Relaxed structures from a DFT study of gaseous BaCl; name: barium monochloride

They can include metastable forms and fragments. An ion may have rearranged or come apart. Learned potentials proposed many of the starting structures.

The neutral form of BaCl (1 Ba and 1 Cl atoms, doublet), relaxed in ωB97X-D3(BJ):
2
pbc="F F F"
Ba 1.089 -0.353 -0.661
Cl -1.089 0.353 0.661

The cation of BaCl (1 Ba and 1 Cl atoms, charge +1, singlet), relaxed in ωB97X-D3(BJ):
2
pbc="F F F"
Ba 1.042 -0.32 -0.661
Cl -1.042 0.32 0.661

The anion of BaCl (1 Ba and 1 Cl atoms, charge -1, singlet), relaxed in ωB97X-D3(BJ):
2
pbc="F F F"
Ba 1.133 -0.327 -0.688
Cl -1.133 0.327 0.688
